Relaxed structures: amorphous SiO2/HfO2 with an oxide layer of 50% Pb and 50% Zr

Each slab has the added oxide between SiO2 below and HfO2 above. Learned potentials melted, quenched and relaxed it. DFT then relaxed only its middle, for up to 12 steps.

A slab (Hf24O108Pb4Si24Zr4), relaxed in r2SCAN:
164
Lattice="10.5 0 0 0 10.5 0 0 0 29" pbc="T T F"
O 6.974 1.133 5.006
O 1.548 0.157 5.23
O 4.211 0.313 5.187
O 9.504 0.503 5.196
O 8.792 3.213 5.196
Si 8.408 1.641 5.595
O 10.424 8.464 5.724
O 9.564 5.928 5.844
Si 5.689 0.572 5.857
Si 2.854 0.858 5.902
Si 0.152 10.073 5.89
O 3.076 2.492 5.977
Si 8.686 4.574 6.141
O 7.142 5.053 6.123
O 6.045 9.573 6.351
Si 9.586 7.378 6.621
O 4.683 4.481 6.74
O 8.088 7.968 6.72
O 5.433 1.809 6.893
Si 4.251 2.934 7.039
O 8.391 1.663 7.229
Si 5.97 5.375 7.186
O 5.741 6.997 7.266
Si 6.633 8.383 7.264
O 2.651 0.529 7.513
O 0.215 10.229 7.525
O 0.504 2.255 7.568
O 9.149 4.119 7.635
Si 9.465 2.589 8.031
Si 1.196 0.878 8.146
O 10.138 7.206 8.155
O 4.062 9.05 8.235
O 3.826 2.789 8.579
O 6.43 4.784 8.622
O 2.435 6.887 8.729
O 6.766 9.087 8.706
Si 3.71 7.838 9.06
Si 0.876 7.129 9.21
O 9.332 2.414 9.622
O 0.972 0.587 9.742
O 1.029 8.513 10.029
O 9.136 9.559 9.991
Si 7.514 9.447 10.082
Si 3.822 2.757 10.175
Si 6.121 4.564 10.188
O 0.559 5.898 10.195
O 4.564 7.347 10.331
O 7.008 3.282 10.533
Si 0.18 9.83 10.466
O 4.615 4.131 10.563
O 7.06 0.361 10.728
O 4.447 1.367 10.734
Si 8.555 3.084 10.853
O 2.402 2.905 10.958
O 6.514 5.837 11.067
O 7.019 8.332 11.169
O 9.176 4.499 11.299
Si 5.82 7.264 11.432
Si 10.186 5.776 11.557
O 9.491 7.169 11.911
O 8.518 2.052 12.116
O 0.211 9.944 12.083
Si 4.577 0.723 12.235
Si 7.383 0.864 12.247
O 4.57 9.662 12.491
Si 2.406 2.721 12.597
Pb 2.829 5.94 12.564
O 5.96 1.417 12.839
O 0.608 5.308 12.796
O 5.28 7.206 12.932
O 3.206 1.288 12.991
O 0.96 2.207 13.111
O 8 10.223 13.165
O 3.158 3.912 13.31
Hf 9.108 8.589 13.278
Pb 9.811 3.696 13.838
Zr 1.268 0.196 13.853
Hf 4.377 8.547 14.319
O 7.954 7.546 14.394
O 2.506 9.299 14.498
O 3.024 6.77 14.669
O 10.426 9.187 14.662
O 4.981 10.158 15.403
Pb 5.637 2.567 15.517
O 8.213 4.748 15.609
O 1.236 0.917 15.654
Zr 6.961 6.383 15.666
O 7.928 2.185 15.805
O 5.194 7.399 15.828
O 5.502 4.843 15.88
O 10.314 3.376 16.155
O 2.773 3.982 16.209
Hf 3.761 5.767 16.228
Zr 1.235 8.724 16.356
Si 8.703 3.449 16.458
Zr 1.599 2.561 16.89
O 0.794 6.876 16.882
Pb 8.249 10.448 17.007
Hf 4.699 10.368 17.339
O 7.687 6.803 17.419
O 3.027 8.971 17.393
O 5.97 1.578 17.746
O 0.03 9.437 17.745
O 3.094 1.363 17.809
O 6.272 9.246 17.805
O 8.433 3.63 18.052
O 3.17 6.343 18.106
O 10.212 1.519 18.267
O 1.303 3.825 18.536
Hf 1.197 5.867 18.531
Hf 7.925 5.674 18.939
O 6.292 4.601 19.175
Hf 6.488 2.706 19.421
O 9.862 5.231 19.379
Hf 3.185 8.202 19.428
O 4.411 9.995 19.464
O 8.352 9.977 19.464
Hf 10.369 10.411 19.491
Hf 10.09 3.156 19.576
Hf 6.656 8.79 19.72
Hf 3.047 1.01 19.774
O 1.817 9.848 19.759
O 1.514 7.129 20.027
O 7.935 7.277 20.105
O 4.958 7.54 20.106
O 1.147 1.801 20.225
O 4.766 2.051 20.195
O 8.322 2.24 20.187
O 3.063 3.393 21.807
O 6.574 3.391 21.81
O 10.071 3.393 21.81
O 3.067 8.641 21.802
O 6.575 8.641 21.804
O 10.069 8.642 21.803
O 3.065 0.864 22.002
O 6.571 0.864 21.999
O 10.067 0.865 22.004
O 3.069 6.113 22.002
O 6.567 6.112 21.998
O 10.066 6.112 22.003
Hf 1.317 1.98 22.293
Hf 4.818 1.978 22.286
Hf 8.319 1.982 22.291
Hf 1.317 7.227 22.284
Hf 4.819 7.228 22.287
Hf 8.318 7.229 22.285
Hf 3.066 4.642 23.394
Hf 6.567 4.644 23.393
Hf 10.067 4.642 23.396
Hf 3.066 9.889 23.389
Hf 6.57 9.893 23.389
Hf 10.067 9.889 23.39
O 1.316 0.535 23.82
O 4.818 0.537 23.811
O 8.317 0.539 23.818
O 1.319 3.346 23.77
O 4.814 3.347 23.758
O 8.322 3.347 23.768
O 1.316 5.789 23.817
O 4.819 5.789 23.82
O 8.314 5.791 23.817
O 1.32 8.593 23.759
O 4.819 8.596 23.757
O 8.321 8.596 23.76

A slab (Hf24O108Pb4Si24Zr4), relaxed in r2SCAN:
164
Lattice="10.5 0 0 0 10.5 0 0 0 29" pbc="T T F"
O 3.003 5.303 5.032
O 2.218 7.992 5.065
O 0.328 6.162 5.265
O 0.389 10.054 5.302
O 3.007 0.001 5.595
O 3.948 2.685 5.585
Si 1.937 6.441 5.57
O 8.006 0.011 5.723
O 5.602 4.932 5.812
O 9.13 8.247 5.791
Si 1.809 9.397 5.827
Si 4.059 4.326 5.878
O 8.254 5.712 6.029
Si 9.542 6.713 6.143
Si 9.46 9.825 6.086
Si 3.913 1.186 6.304
O 5.473 0.71 6.46
Si 6.841 5.403 6.809
Si 6.946 0.243 6.966
O 2.064 6.485 7.195
O 3.537 4.511 7.358
O 1.465 8.93 7.39
O 6.519 6.773 7.632
O 9.767 10.467 7.576
O 3.166 1.264 7.75
O 10.076 6.903 7.669
O 6.835 9.361 7.836
O 7.665 1.368 7.917
O 7.048 4.171 7.864
Si 1.074 7.456 8.03
Si 9.141 1.09 8.592
Si 6.793 7.977 8.691
O 10.055 2.446 8.828
Si 3.877 4.407 8.972
Si 3.197 1.534 9.315
O 4.164 2.836 9.443
Si 6.781 4.304 9.451
O 5.32 5.026 9.495
O 8.148 7.783 9.506
O 1.302 7.174 9.596
O 5.534 8.38 9.729
O 3.729 0.118 9.911
O 1.816 2.024 9.975
O 2.825 5.056 9.974
O 9.137 0.385 10.079
Si 0.424 2.855 10.141
O 7.874 5.266 10.123
O 6.261 0.414 10.25
O 0.444 4.456 10.19
O 6.845 2.965 10.346
Si 5.066 9.826 10.377
Si 0.894 5.961 10.642
Si 8.415 6.694 10.673
O 9.92 6.557 11.133
Si 6.557 1.652 11.258
O 10.213 2.291 11.486
Si 9.378 0.89 11.63
O 7.47 7.115 11.913
O 4.871 9.53 11.957
Pb 3.681 4.511 12.055
O 1.653 5.985 12.109
O 7.878 1.321 12.151
O 5.356 1.85 12.328
O 3.862 7.056 12.345
O 1.546 8.518 12.683
O 10.08 10.425 12.697
Zr 5.743 7.588 12.801
O 2.568 0.846 12.854
O 1.963 3.511 13.035
Si 2.37 7.186 12.993
Pb 7.327 4.59 13.122
Zr 4.517 0.342 13.525
Si 2.123 2.144 13.768
O 5.893 6.016 13.892
Zr 1.167 9.972 13.955
O 6.031 9.1 14.098
O 3.29 9.588 14.523
O 0.911 1.467 14.613
O 2.489 6.984 14.608
O 3.396 2.099 14.862
O 7.463 3.88 15.145
O 5.831 0.789 15.19
Pb 9.984 2.998 15.594
Si 6.284 9.705 15.571
Zr 3.011 8.295 16.114
O 1.252 9.364 16.079
Hf 6.57 2.511 16.22
O 7.738 9.527 16.156
O 8.345 1.643 16.4
Si 3.22 2.802 16.38
O 1.881 3.715 16.365
O 4.665 3.575 16.471
O 5.082 9.152 16.534
Pb 8.307 5.543 17.102
O 3.178 1.656 17.582
O 3.15 6.727 17.605
O 0.102 6.498 17.704
Hf 8.384 0.064 17.804
O 6.803 3.807 17.847
O 10.027 3.851 17.817
O 6.235 6.482 17.77
O 10.283 1.115 17.866
O 6.377 1.175 17.911
O 3.073 9.364 18.038
Hf 1.282 4.871 18.092
Hf 5.008 4.885 18.208
Hf 1.134 10.15 18.259
O 9.778 9.151 18.366
O 3.156 4.248 18.49
Hf 5.003 10.14 18.462
O 6.919 9.294 18.721
Hf 10.035 2.467 19.445
Hf 10.236 7.441 19.395
Hf 3.064 7.603 19.447
Hf 3.12 2.485 19.548
Hf 6.495 7.491 19.464
Hf 6.81 2.487 19.557
O 5.039 3.45 19.7
O 1.258 3.466 19.676
O 8.363 6.639 19.736
O 1.347 8.693 19.691
O 1.51 0.913 19.841
O 8.365 0.955 19.773
O 4.776 8.654 19.782
O 4.678 0.933 19.944
O 8.414 3.529 19.921
O 4.819 6.149 19.898
O 1.421 6.153 19.876
O 3.11 2.064 21.585
O 6.607 2.065 21.581
O 10.108 2.067 21.582
O 3.11 7.312 21.568
O 6.614 7.316 21.567
O 10.117 7.313 21.566
O 3.114 4.783 21.768
O 6.612 4.786 21.76
O 10.112 4.785 21.766
O 3.112 10.037 21.772
O 6.61 10.039 21.776
O 10.113 10.039 21.77
Hf 1.363 5.9 22.048
Hf 4.862 5.902 22.047
Hf 8.362 5.903 22.046
Hf 1.362 0.653 22.064
Hf 4.861 0.654 22.068
Hf 8.362 0.654 22.065
Hf 3.112 3.318 23.166
Hf 6.611 3.321 23.162
Hf 10.11 3.319 23.164
Hf 3.111 8.561 23.156
Hf 6.612 8.563 23.158
Hf 10.114 8.562 23.154
O 1.357 2.02 23.539
O 4.863 2.023 23.542
O 8.36 2.025 23.537
O 1.362 7.264 23.524
O 4.865 7.269 23.519
O 8.364 7.27 23.519
O 1.362 4.462 23.582
O 4.863 4.467 23.582
O 8.359 4.468 23.58
O 1.362 9.706 23.586
O 4.858 9.71 23.591
O 8.365 9.711 23.586

A slab (Hf24O108Pb4Si24Zr4), relaxed in r2SCAN:
164
Lattice="10.5 0 0 0 10.5 0 0 0 29" pbc="T T F"
O 7.656 1.917 5.129
O 2.867 2.865 5.094
O 5.545 3.432 5.06
O 0.218 3.483 5.056
O 0.972 0.906 5.192
O 0.403 8.743 5.249
O 8.999 10.304 5.249
O 10.279 6.094 5.366
O 8.203 4.44 5.465
Si 1.363 2.436 5.582
Si 7.058 3.302 5.677
Si 9.795 4.607 5.816
O 2.228 7.192 5.779
Si 0.024 10.211 5.77
Si 4.264 2.882 5.94
Si 7.805 0.562 5.994
Si 0.621 7.326 5.989
O 6.435 10.212 5.99
O 4.045 9.175 6.239
O 4.459 1.349 6.469
Si 3.308 7.849 6.787
Si 5.028 10.358 6.772
O 4.31 6.599 7.077
O 1.403 2.57 7.204
O 6.815 3.069 7.248
O 4.238 3.925 7.197
O 10.083 4.404 7.428
O 0.079 10.281 7.408
O 8.265 0.832 7.539
O 2.075 5.135 7.609
O 0.199 7.421 7.574
Si 3.682 5.298 7.831
Si 1.043 3.939 8.004
O 2.537 8.238 8.176
O 5.268 10.115 8.351
Si 9.358 0.05 8.46
Si 1.086 7.987 8.755
Si 7.021 3.268 8.89
O 8.601 3.131 9.13
O 8.827 9.185 9.07
O 6.687 4.797 9.348
O 3.857 5.657 9.395
O 0.72 3.446 9.514
O 9.996 1.01 9.588
O 6.287 2.183 9.879
Si 9.852 2.594 9.932
Si 5.226 9.683 9.904
O 4.499 8.246 10.029
O 7.778 7.102 10.155
O 0.769 8.088 10.219
Si 8.089 8.658 10.434
O 6.712 9.519 10.521
O 4.473 0.429 10.627
Si 4.218 6.742 10.565
Si 7.076 5.725 10.652
Si 5.224 1.824 11.131
O 5.593 6.189 11.268
O 4.359 3.112 11.449
O 9.738 2.736 11.511
O 2.987 6.848 11.594
O 7.99 4.977 11.738
O 0.425 5.918 11.67
O 8.965 8.957 11.733
Pb 1.601 1.484 12.004
Si 1.489 6.994 12.254
O 5.809 1.274 12.619
Zr 9.902 4.502 12.583
O 0.978 8.501 12.633
Si 10.024 9.143 12.973
O 10.344 0.236 13.173
Pb 5.3 4.346 13.292
O 0.912 3.065 13.47
O 3.323 1.699 13.606
O 1.674 6.428 13.765
Si 4.849 1.209 14.004
Pb 8.809 1.528 14.13
O 9.296 8.527 14.265
O 9.365 4.674 14.417
O 3.34 4.597 14.546
O 4.592 10.284 14.732
O 5.489 2.455 14.885
Si 2.589 5.999 15
Hf 2.24 2.717 15.063
O 3.615 7.263 15.378
O 6.021 5.301 15.805
O 2.127 0.785 15.918
Hf 3.092 9.351 15.854
O 8.983 0.431 16.1
O 1.172 8.995 16.119
O 1.576 5.591 16.184
Zr 8.823 8.394 16.216
O 0.751 3.173 16.321
Hf 9.873 4.738 16.342
O 6.868 8.309 16.253
O 3.428 3.041 16.705
Zr 5.453 6.979 16.699
Hf 5.342 3.64 16.769
O 9.01 6.516 16.76
O 8.316 3.525 16.95
Hf 0.536 0.203 17.097
Hf 8.008 1.701 17.648
O 5.936 1.776 17.568
O 4.07 5.3 17.594
O 3.917 8.865 17.605
Hf 2.172 4.257 17.825
O 9.66 9.214 17.958
O 9.968 1.61 18.182
O 0.244 5.069 18.259
O 6.071 6.69 18.553
O 6.036 4.041 18.692
O 1.559 10.208 18.817
Pb 7.958 5.431 19.025
O 1.87 2.727 19.07
O 2.542 5.349 19.535
Hf 3.35 9.109 19.536
O 7.524 1.777 19.572
Hf 4.607 5.551 19.598
Zr 5.585 2.076 19.759
O 1.633 7.842 19.786
Hf 0.013 9.092 19.804
Hf 0.236 2.218 19.936
Hf 0.712 5.933 20.008
O 4.347 0.326 20.174
O 9.649 7.284 20.309
O 4.224 7.462 20.317
O 4.443 3.697 20.443
O 9.925 3.972 20.411
O 9.897 0.369 20.462
O 0.466 2.117 22.026
O 5.715 2.117 22.024
O 0.468 5.618 22.027
O 5.718 5.619 22.027
O 0.467 9.117 22.026
O 5.717 9.117 22.027
O 3.188 2.115 22.221
O 8.439 2.115 22.22
O 3.188 5.614 22.221
O 8.44 5.614 22.222
O 3.189 9.113 22.222
O 8.439 9.114 22.222
Hf 4.302 0.364 22.509
Hf 9.553 0.364 22.509
Hf 4.302 3.864 22.509
Hf 9.554 3.864 22.51
Hf 4.304 7.364 22.511
Hf 9.553 7.365 22.51
Hf 1.717 2.113 23.61
Hf 6.966 2.113 23.61
Hf 1.717 5.613 23.612
Hf 6.967 5.613 23.611
Hf 1.717 9.111 23.611
Hf 6.967 9.112 23.61
O 0.421 0.366 23.983
O 2.862 0.362 24.032
O 5.67 0.368 23.983
O 8.112 0.362 24.032
O 0.42 3.867 23.984
O 2.863 3.863 24.035
O 5.671 3.867 23.982
O 8.113 3.863 24.034
O 0.42 7.368 23.986
O 2.862 7.36 24.034
O 5.67 7.367 23.985
O 8.111 7.362 24.034

A slab (Hf24O108Pb4Si24Zr4), relaxed in r2SCAN:
164
Lattice="10.5 0 0 0 10.5 0 0 0 29" pbc="T T F"
O 1.528 5.65 5.053
O 10.086 7.745 5.152
O 7.409 8.107 5.24
O 4.692 8.739 5.193
O 2.846 0.21 5.301
O 0.362 1.265 5.328
O 2.357 2.89 5.254
O 3.949 4.829 5.677
Si 0.961 7.053 5.734
O 2.122 8.178 5.672
O 8.904 10.155 5.721
Si 1.901 1.433 5.816
Si 2.369 4.428 5.807
Si 8.849 8.543 5.873
Si 3.306 9.261 5.9
O 8.444 2.309 5.953
O 6.804 4.389 5.966
Si 5.981 8.136 6.004
Si 9.491 1.085 6.173
Si 5.364 5.053 6.447
O 5.612 6.641 6.487
Si 8.04 3.655 6.777
O 9.398 4.539 7.028
O 1.598 4.3 7.263
O 0.579 6.617 7.251
O 6.166 9.104 7.311
O 1.927 1.31 7.449
O 8.875 8.168 7.447
O 3.611 9.394 7.499
O 9.86 1.13 7.76
Si 0.256 5.11 7.766
O 5.057 4.369 7.878
O 7.438 3.297 8.254
Si 4.966 9.235 8.39
Si 0.757 1.27 8.565
Si 9.006 8.404 9.017
Si 6.175 3.959 9.098
O 0.149 5.113 9.335
O 4.358 7.909 9.324
O 5.235 10.476 9.344
O 1.106 10.424 9.359
O 0.664 2.464 9.587
O 0.027 8.075 9.556
O 8.643 9.877 9.589
O 7.956 7.378 9.655
O 7.033 5.064 10.01
Pb 3.859 1.438 10.078
O 5.462 2.98 10.129
Si 0.831 9.241 10.392
Pb 9.259 3.036 10.572
O 2.077 6.418 10.594
Si 3.314 7.59 10.566
Si 0.61 5.663 10.782
Si 7.919 6.233 10.769
O 2.334 8.857 10.825
Si 8.773 10.228 11.192
O 9.511 6.032 11.289
O 8.693 1.248 11.604
O 10.289 9.647 11.585
O 0.957 4.387 11.729
O 4.342 7.315 11.792
O 7.49 9.49 11.886
O 7.037 6.673 12.048
O 1.68 1.995 12.704
Si 5.617 7.031 12.762
Si 1.397 3.588 13.095
Si 6.855 9.81 13.343
O 2.609 9.91 13.267
Pb 5.551 2.806 13.358
O 5.705 0.411 13.588
Si 1.841 0.719 13.72
O 2.7 4.262 13.748
O 5.248 5.838 13.739
O 5.911 8.432 13.659
O 7.511 3.467 13.828
O 0.093 3.56 14.03
O 8.217 10.014 14.233
O 0.422 0.445 14.574
O 2.946 1.225 14.873
O 0.07 7.343 14.866
Zr 4.02 9.553 14.873
O 3.354 7.595 14.953
Zr 8.949 3.389 15.082
Zr 3.691 5.473 15.051
Si 9.394 0.104 15.213
Pb 8.518 7.132 15.439
O 8.981 1.536 15.824
Hf 1.519 7.641 16.05
O 4.966 4.537 16.182
O 9.066 4.973 16.275
O 2.316 9.559 16.328
O 5.244 9.901 16.35
O 2.162 5.791 16.384
O 9.483 9.482 16.362
Zr 1.976 1.299 16.641
O 1.857 3.167 16.884
O 7.239 3.551 17.947
O 3.38 0.787 18.009
O 0.671 8.18 17.984
O 0.606 0.472 18.061
Hf 5.691 4.718 18.084
O 7.32 6.195 18.082
O 3.889 5.924 18.208
Hf 2.316 4.558 18.294
Hf 8.889 4.613 18.325
O 0.429 5.421 18.342
O 3.884 8.582 18.319
O 7.451 9.142 18.298
Hf 5.542 9.744 18.378
Hf 9.377 9.571 18.451
Hf 2.18 9.52 18.643
O 4.328 3.428 18.816
O 9.701 2.954 18.933
O 1.962 2.909 19.605
O 9.298 8.06 19.747
Hf 0.332 1.7 19.782
Hf 3.744 1.82 19.773
Hf 0.474 6.83 19.756
Hf 3.967 7.073 19.806
Hf 7.381 7.21 19.792
O 5.345 0.535 19.883
O 5.678 8.269 19.921
O 9.388 0.24 20.077
O 5.706 5.69 20.132
O 2.108 8.117 20.079
O 2.153 0.358 20.228
O 2.223 5.6 20.192
O 9.042 5.614 20.162
O 3.894 6.783 21.849
O 0.392 1.534 21.852
O 3.893 1.533 21.854
O 7.395 1.536 21.853
O 0.395 6.783 21.852
O 7.393 6.785 21.851
O 0.398 4.257 22.048
O 3.896 4.256 22.049
O 7.396 4.258 22.047
O 0.4 9.508 22.05
O 3.896 9.507 22.049
O 7.396 9.509 22.048
Hf 2.149 0.122 22.339
Hf 5.646 0.122 22.338
Hf 9.148 0.122 22.336
Hf 2.147 5.371 22.336
Hf 5.646 5.372 22.335
Hf 9.147 5.372 22.334
Hf 0.396 2.785 23.437
Hf 3.896 2.786 23.438
Hf 7.397 2.786 23.437
Hf 0.397 8.035 23.436
Hf 3.896 8.034 23.436
Hf 7.395 8.036 23.436
O 2.144 1.494 23.808
O 5.646 1.493 23.808
O 9.146 1.49 23.809
O 2.148 6.743 23.806
O 5.644 6.742 23.806
O 9.145 6.74 23.806
O 2.147 3.935 23.866
O 5.647 3.934 23.863
O 9.146 3.931 23.859
O 2.147 9.184 23.868
O 5.646 9.183 23.864
O 9.147 9.18 23.859

A slab (Hf24O108Pb4Si24Zr4), relaxed in r2SCAN:
164
Lattice="10.5 0 0 0 10.5 0 0 0 29" pbc="T T F"
O 2.196 9.582 5.008
O 3.457 1.497 5.147
O 4.907 9.695 5.166
O 2.229 6.995 5.293
O 3.56 4.339 5.39
O 10.252 8.343 5.523
Si 3.481 10.419 5.578
Si 1.383 8.343 5.726
O 7.583 8.795 5.778
Si 3.714 2.834 6.077
Si 2.72 5.62 6.056
Si 6.082 9.27 6.243
O 10.402 2.577 6.288
O 9.355 0.16 6.363
O 1.267 4.969 6.377
Si 9.071 9.065 6.434
O 5.261 2.635 6.597
O 6.335 0.138 7.058
Si 9.438 1.567 7.144
Si 0.986 3.529 7.051
O 5.471 8.047 7.106
O 2.467 2.821 7.174
O 3.37 10.364 7.218
O 7.912 2.169 7.296
O 3.667 6.087 7.303
O 1.453 8.596 7.332
Si 6.341 1.71 7.413
O 9.073 8.654 8.022
Si 4.519 7.212 8.115
Si 2.511 9.425 8.236
O 0.241 3.894 8.425
O 10.253 1.353 8.537
O 9.43 6.233 8.763
O 3.45 8.221 8.826
O 6.006 1.949 9.002
Si 8.953 7.647 9.271
Si 0.013 5.174 9.446
O 5.153 6.473 9.384
O 1.789 10.253 9.376
Si 0.753 0.951 9.714
O 6.596 4.447 9.731
O 1.363 5.985 9.711
O 7.464 7.269 9.799
O 1.603 2.26 10.057
Si 5.708 3.116 10.081
O 4.093 3.385 10.073
Si 6.5 6.02 10.158
O 9.752 8.34 10.505
O 9.769 4.654 10.795
Si 2.818 2.868 10.95
O 10.421 0.383 10.995
Pb 2.868 6.289 11.24
O 6.03 2.713 11.615
Si 10.25 9.385 11.612
O 2.202 4.116 11.751
O 6.378 5.988 11.776
O 3.141 1.662 11.977
O 6.857 0.398 12.347
O 1.14 8.846 12.286
Pb 0.053 3.604 12.426
O 6.752 8.389 12.773
O 9.152 9.502 12.817
Si 6.351 1.832 12.918
Si 6.577 6.834 13.133
Si 7.57 9.714 13.183
O 2.334 6.194 13.528
O 7.555 2.496 13.782
Si 1.737 9.3 13.753
O 3.318 9.695 13.821
Zr 2.806 1.361 13.885
O 5.153 6.701 13.918
O 5.073 1.662 13.972
O 7.885 6.385 13.999
O 1.063 0.275 14.069
O 10.336 5.295 14.143
O 2.873 3.171 14.712
O 7.51 10.038 14.764
O 1.237 8.279 14.9
Si 9.009 5.733 14.987
Zr 1.496 6.278 15.113
Si 4.962 6.24 15.465
O 5.346 4.684 15.562
Pb 5.019 9.765 15.565
Zr 8.126 2.562 15.681
Zr 4.553 2.912 15.739
Pb 9.659 9.675 15.686
O 8.371 4.487 15.766
O 3.397 1.041 16.091
O 9.718 6.686 16.134
O 9.726 1.505 16.157
O 3.466 6.48 16.16
O 6.089 7.136 16.21
O 6.348 1.912 16.423
O 1.134 0.155 17.848
O 4.175 3.08 17.785
O 1.31 5.503 17.759
O 8.19 0.28 18.008
O 1.215 2.691 18
O 8.312 2.809 18.011
O 1.208 7.943 18.043
O 8.303 8.115 17.985
O 4.594 8.254 18.035
Hf 2.849 1.345 18.073
Hf 6.477 7.034 18.143
O 4.829 0.511 18.19
Hf 10.047 1.444 18.232
Hf 9.987 6.743 18.215
Hf 3.017 6.745 18.314
Hf 6.606 1.452 18.423
O 7.847 5.617 18.51
O 4.991 5.697 18.565
Hf 1.238 4.103 19.421
Hf 4.489 4.029 19.543
Hf 1.197 9.349 19.504
Hf 8.369 4.06 19.567
O 10.054 5.243 19.609
Hf 8.264 9.394 19.561
Hf 4.702 9.496 19.589
O 2.893 0.006 19.666
O 9.989 0.021 19.762
O 2.872 5.275 19.759
O 6.541 0.06 19.93
O 6.403 3.02 19.86
O 2.934 2.708 19.989
O 9.99 2.738 19.977
O 2.951 7.984 20.001
O 6.452 8.016 19.971
O 9.947 7.966 19.973
O 1.199 9.153 21.65
O 4.696 9.152 21.649
O 1.2 3.905 21.668
O 4.699 3.903 21.669
O 8.201 3.905 21.668
O 8.198 9.152 21.652
O 1.201 1.382 21.859
O 4.704 1.379 21.858
O 8.203 1.381 21.86
O 1.2 6.626 21.851
O 4.701 6.627 21.853
O 8.2 6.626 21.852
Hf 2.95 7.744 22.134
Hf 6.451 7.743 22.134
Hf 9.951 7.742 22.135
Hf 2.953 2.495 22.154
Hf 6.452 2.495 22.155
Hf 9.951 2.497 22.154
Hf 1.2 5.163 23.247
Hf 4.7 5.164 23.248
Hf 8.2 5.163 23.249
Hf 1.201 10.407 23.238
Hf 4.702 10.405 23.237
Hf 8.202 10.407 23.239
O 2.948 3.871 23.623
O 6.45 3.872 23.623
O 9.949 3.871 23.623
O 2.952 9.118 23.603
O 6.449 9.118 23.601
O 9.953 9.116 23.602
O 2.952 1.057 23.674
O 6.454 1.056 23.677
O 9.952 1.055 23.676
O 2.949 6.313 23.668
O 6.45 6.313 23.67
O 9.95 6.312 23.669

A slab (Hf24O108Pb4Si24Zr4), relaxed in r2SCAN:
164
Lattice="10.5 0 0 0 10.5 0 0 0 30" pbc="T T F"
O 2.8 1.732 5.48
O 3.78 4.45 5.573
O 2.109 9.531 5.713
O 5.702 6.305 5.828
O 2.849 6.98 5.905
Si 4.111 5.93 6.224
Si 3.501 2.99 6.262
O 8.087 7.658 6.298
Si 2.239 0.499 6.411
O 0.204 7.961 6.611
Si 1.842 8.138 6.554
O 8.111 5.045 6.701
Si 7.133 6.383 6.7
O 0.777 1.049 6.837
O 4.866 2.257 6.752
O 9.102 10.183 6.816
O 8.94 2.442 7.125
Si 9.228 8.556 7.068
Si 9.775 1.052 7.425
O 2.535 3.349 7.527
O 3.264 0.193 7.692
Si 8.142 3.76 7.726
O 4.159 5.885 7.848
O 6.579 3.515 8.004
O 2.259 8.384 8.123
Si 5.511 2.351 8.227
O 6.653 6.576 8.243
O 4.837 8.443 8.256
Si 3.508 9.333 8.586
Si 5.133 6.892 8.691
O 8.918 8.432 8.659
O 6.283 1.079 8.872
O 9.939 0.973 9.045
Si 2.794 3.078 9.096
O 8.663 4.085 9.237
O 4.367 2.756 9.295
O 1.954 1.687 9.546
O 0.468 7.175 9.78
Si 10.012 8.391 9.936
Si 0.616 1.036 10.138
O 2.34 4.254 10.051
O 3.607 9.611 10.143
O 4.855 6.527 10.232
Si 6.499 1.003 10.48
O 0.674 9.859 10.566
Si 7.986 3.81 10.715
O 7.232 10.096 10.75
O 7.349 2.315 10.87
O 6.8 4.864 11.048
O 5.058 1.015 11.24
Pb 1.399 5.891 11.301
O 9.201 8.482 11.324
O 0.102 1.793 11.429
Si 5.915 6.183 11.422
O 6.895 7.456 11.409
Si 4.03 10.298 11.535
Si 7.667 8.835 11.656
O 9.139 3.892 11.855
O 2.616 0.233 12.201
O 1.984 8.16 12.339
Si 1.372 9.621 12.253
O 4.849 9.265 12.496
Si 10.013 2.718 12.621
O 5.106 5.938 12.799
Pb 4.293 3.768 13.052
O 7.474 9.201 13.217
O 0.789 3.449 13.309
O 0.318 10.088 13.338
O 9.242 1.828 13.693
Si 5.934 9.598 13.744
O 6.036 0.7 13.835
O 2.696 4.967 14.212
O 0.122 5.852 14.152
Pb 3.62 7.489 14.231
Si 1.069 4.618 14.431
Pb 8.818 7.007 14.604
O 5.497 8.628 14.909
Hf 9.884 0.404 14.978
O 7.334 3.585 15.009
O 4.799 3.525 15.312
Zr 6.5 1.757 15.442
O 10.028 8.873 15.664
O 1.179 4.072 15.958
O 0.765 1.093 16.098
O 8.191 0.865 16.167
O 4.904 1.008 16.33
Zr 3.145 4.236 16.363
Zr 6.467 4.649 16.354
O 7.853 6.152 16.547
O 4.634 5.782 16.569
O 1.288 7.038 16.754
Si 0.38 8.364 16.93
O 6.562 2.751 17.616
O 3.364 2.869 17.788
O 1.278 9.408 17.791
Hf 0.904 1.06 18.091
O 9.817 2.506 18.117
O 9.797 7.805 18.091
Zr 4.673 1.218 18.215
Hf 8.152 1.311 18.331
O 2.761 5.186 18.281
O 9.649 10.482 18.278
O 6.46 0.13 18.404
O 6.442 5.155 18.41
O 9.911 5.322 18.526
Hf 4.632 6.379 18.519
O 2.868 0.492 18.58
Hf 8.136 6.467 18.63
O 6.127 7.685 18.659
Hf 1.161 6.45 18.752
O 3.214 7.668 18.892
O 1.264 2.614 19.618
Hf 2.93 3.702 19.757
Hf 9.956 3.73 19.752
Hf 9.86 9.143 19.822
Hf 2.635 9.35 19.768
O 4.75 2.602 19.912
O 8.077 2.637 19.929
Hf 6.427 3.756 19.873
Hf 6.511 9.255 19.85
O 8.197 7.946 20.022
O 0.993 7.897 20.116
O 4.599 5.216 20.232
O 4.607 10.04 20.223
O 1.21 5.052 20.312
O 8.084 5.172 20.291
O 0.959 10.487 20.279
O 8.154 10.48 20.294
O 2.861 3.982 21.935
O 6.361 3.981 21.937
O 9.86 3.983 21.938
O 2.861 9.231 21.936
O 6.36 9.232 21.936
O 9.86 9.233 21.935
O 2.861 1.258 22.131
O 6.362 1.259 22.133
O 9.861 1.26 22.132
O 2.861 6.509 22.133
O 6.362 6.508 22.133
O 9.862 6.511 22.129
Hf 1.11 0.146 22.418
Hf 4.611 0.146 22.42
Hf 8.11 0.147 22.42
Hf 1.11 5.397 22.42
Hf 4.611 5.396 22.42
Hf 8.112 5.396 22.42
Hf 2.861 2.732 23.519
Hf 6.361 2.733 23.521
Hf 9.861 2.732 23.521
Hf 2.861 7.982 23.52
Hf 6.363 7.981 23.52
Hf 9.861 7.981 23.518
O 1.11 1.586 23.943
O 4.611 1.586 23.944
O 8.111 1.588 23.945
O 1.114 4.027 23.893
O 4.607 4.027 23.893
O 8.108 4.028 23.895
O 1.11 6.836 23.945
O 4.612 6.836 23.945
O 8.114 6.836 23.945
O 1.109 9.277 23.891
O 4.611 9.276 23.893
O 8.11 9.277 23.893
